Relaxed point defects in Sr3CaO4 (Pm-3m)

Each is one defect in a periodic cell, named by the atoms that it adds and removes. Nearby atoms may have rearranged, and its site needn't be the most stable one. Unless it was free, the lattice is the bulk crystal's, which may come from another functional.

One interstitial Zn atom (Ca8O32Sr24Zn, charge +2), loosely relaxed in r2SCAN:
65
Lattice="10.1637 0 0 0 10.1637 0 0 0 10.1637" pbc="T T T"
Ca 5.144 0.008 0.008
Sr 7.659 2.543 0.012
O 7.646 5.07 0.007
Ca 0.009 5.179 0.006
O 5.069 7.631 0.011
Sr 2.544 7.663 0.016
O 2.447 0.098 0.103
O 0.098 2.364 0.088
Zn 1.211 1.176 1.185
O 0.102 0.088 2.386
O 2.371 2.361 2.367
Sr 7.659 0.014 2.546
Sr 5.081 2.529 2.525
Sr 2.526 5.076 2.525
O 5.061 5.061 2.534
Sr 7.589 5.125 2.55
O 10.151 5.152 2.537
O 7.647 7.644 2.531
Sr 0.017 7.661 2.543
O 5.16 10.151 2.548
O 7.57 2.559 2.558
O 2.562 7.562 2.562
Sr 5.128 7.585 2.553
Sr 9.978 2.756 2.756
Sr 2.771 9.965 2.775
O 7.644 0.009 5.072
Sr 2.526 2.528 5.08
O 5.061 2.532 5.059
Sr 7.588 2.553 5.123
O 2.531 5.061 5.06
Ca 5.076 5.072 5.075
O 7.641 5.082 5.08
Ca 10.155 5.131 5.133
O 0.009 7.64 5.069
Sr 2.551 7.586 5.128
O 5.082 7.637 5.084
Sr 7.625 7.624 5.077
Ca 5.137 10.152 5.135
Ca 0.006 0.005 5.167
O 10.15 2.542 5.152
O 2.544 10.151 5.162
O 5.071 0.01 7.634
O 7.646 2.532 7.643
O 2.561 2.564 7.566
Sr 5.127 2.554 7.585
O 0.006 5.068 7.643
Sr 2.548 5.129 7.585
O 5.079 5.084 7.641
Sr 7.623 5.078 7.622
O 2.531 7.648 7.646
Sr 5.076 7.626 7.627
O 7.622 7.625 7.623
Sr 10.154 7.57 7.571
O 10.128 10.124 7.58
Sr 7.57 10.157 7.574
Sr 2.546 0.018 7.663
Sr 0.015 2.54 7.659
Ca 9.859 9.89 9.879
Sr 2.767 2.77 9.97
O 5.157 2.547 10.149
O 2.537 5.16 10.15
O 10.125 7.587 10.126
O 7.571 10.126 10.128
Ca 5.139 5.133 10.156
Sr 7.568 7.572 10.155

One interstitial Zn atom (Ca8O32Sr24Zn), loosely relaxed in r2SCAN:
65
Lattice="10.1637 0 0 0 10.1637 0 0 0 10.1637" pbc="T T T"
Sr 7.725 2.506 0.032
O 5.165 2.619 0.029
Sr 2.652 2.657 0.042
O 7.534 5.025 0.03
Ca 5.071 5.069 0.043
O 2.615 5.169 0.031
O 5.027 7.546 0.029
Sr 2.512 7.724 0.038
O 2.866 0.136 0.127
Ca 5.106 0.058 0.059
O 0.131 2.875 0.113
Ca 0.067 5.11 0.07
Sr 7.428 7.426 0.097
Zn 0.605 0.567 0.545
Sr 7.722 0.035 2.512
Sr 0.037 7.722 2.513
Sr 2.645 0.035 2.647
O 5.159 0.03 2.619
Sr 0.04 2.635 2.635
O 2.584 2.579 2.587
Sr 5.131 2.574 2.574
O 7.669 2.566 2.565
Sr 2.579 5.126 2.577
O 5.118 5.115 2.594
Sr 7.656 5.09 2.584
O 0.034 5.156 2.607
O 2.569 7.664 2.569
Sr 5.092 7.654 2.583
O 7.652 7.65 2.554
O 0.12 0.11 2.885
O 7.523 0.03 5.029
O 0.032 7.518 5.026
Ca 5.071 0.042 5.067
Ca 0.076 0.075 5.115
Sr 2.582 2.58 5.133
O 5.119 2.595 5.115
Sr 7.658 2.581 5.088
Ca 0.039 5.064 5.064
O 2.597 5.117 5.115
Ca 5.113 5.114 5.113
O 7.613 5.113 5.115
O 5.115 7.617 5.115
Sr 2.582 7.655 5.093
Sr 7.655 7.652 5.075
O 2.609 0.034 5.163
O 0.036 2.602 5.157
Sr 7.431 0.094 7.429
Sr 0.091 7.426 7.426
O 10.092 10.09 7.394
O 5.027 0.029 7.546
O 0.032 5.024 7.527
O 5.117 5.115 7.617
Sr 2.514 0.036 7.718
Sr 0.035 2.511 7.719
O 2.569 2.57 7.67
Sr 5.092 2.583 7.653
O 7.653 2.553 7.65
Sr 2.585 5.093 7.652
Sr 7.655 5.074 7.651
O 2.551 7.654 7.654
Sr 5.074 7.652 7.651
O 7.732 7.734 7.739
Ca 9.268 9.277 9.28
O 10.095 7.39 10.095
O 7.386 10.098 10.102

One interstitial Zn atom (Ca8O32Sr24Zn, charge +1, atomic moments summing to 0.6 μB), loosely relaxed in r2SCAN:
65
Lattice="10.1637 0 0 0 10.1637 0 0 0 10.1637" pbc="T T T"
Ca 5.079 0.047 0.046
Sr 7.681 2.502 0.043
O 5.155 2.584 0.029
Sr 2.682 2.681 0.042
O 7.582 5.012 0.029
Ca 5.086 5.077 0.039
O 2.583 5.156 0.032
O 5.012 7.586 0.03
Sr 2.501 7.682 0.04
Ca 0.057 5.076 0.051
Sr 7.431 7.431 0.082
O 2.628 0.158 0.158
O 0.158 2.629 0.158
Zn 0.669 0.668 0.669
Sr 7.679 0.047 2.506
Sr 0.053 7.681 2.508
O 7.673 7.668 2.549
O 5.154 0.028 2.582
O 0.158 0.157 2.632
O 2.596 2.59 2.591
Sr 5.145 2.579 2.579
O 7.683 2.578 2.576
Sr 2.578 5.137 2.583
O 5.114 5.116 2.571
Sr 7.642 5.104 2.582
O 0.027 5.155 2.572
Sr 5.11 7.645 2.583
O 2.582 7.677 2.573
Sr 2.681 0.041 2.681
Sr 0.047 2.681 2.682
O 7.573 0.026 5.014
O 0.025 7.565 5.015
Ca 5.087 0.039 5.076
Ca 0.063 0.057 5.075
Sr 2.584 2.584 5.138
O 5.118 2.572 5.117
Sr 7.648 2.578 5.101
Ca 0.041 5.08 5.076
O 2.576 5.119 5.119
Ca 5.12 5.118 5.118
O 7.632 5.113 5.116
Sr 2.577 7.649 5.099
O 5.113 7.631 5.118
Sr 7.648 7.65 5.074
O 2.578 0.032 5.156
O 0.031 2.57 5.155
Sr 7.432 0.083 7.432
Sr 0.086 7.432 7.433
O 10.1 10.1 7.385
O 5.013 0.029 7.584
Sr 5.103 2.582 7.647
O 0.029 5.013 7.569
Sr 2.582 5.099 7.649
O 5.117 5.117 7.631
Sr 2.505 0.04 7.681
Sr 0.043 2.506 7.682
O 2.576 2.572 7.678
O 7.667 2.55 7.667
Sr 7.653 5.074 7.652
O 2.553 7.664 7.664
Sr 5.078 7.652 7.653
O 7.749 7.746 7.747
Ca 9.321 9.32 9.318
O 10.099 7.386 10.102
O 7.387 10.099 10.101
